Relaxed surfaces of Hf4CN3 (Pm-3m)

Miller indices refer to the conventional cell with roughly a = 4.5 Å. A slab's termination, or an adsorbate's site, needn't be the most stable one. Unless it was free, the lattice is the bulk crystal's, which may come from another functional.

A (100) slab (3 C, 12 Hf and 9 N atoms), relaxed in r2SCAN with the first 8 atoms held:
24
Lattice="4.5539 0 0 0 4.5539 0 0 0 26.3846" pbc="T T F"
N 0 0 12.054
Hf 2.277 0 12.054
Hf 0 2.277 12.054
C 2.277 2.277 12.054
Hf 0 0 14.331
N 2.277 0 14.331
N 0 2.277 14.331
Hf 2.277 2.277 14.331
C 2.277 2.277 7.401
N 0 0 7.543
Hf 2.277 0 7.599
Hf 0 2.277 7.599
N 2.277 0 9.749
N 0 2.277 9.749
Hf 0 0 9.803
Hf 2.277 2.277 9.797
N 0 0 16.605
Hf 2.277 0 16.59
Hf 0 2.277 16.59
C 2.277 2.277 16.636
Hf 0 0 18.746
Hf 2.277 2.277 18.79
N 2.277 0 18.932
N 0 2.277 18.932
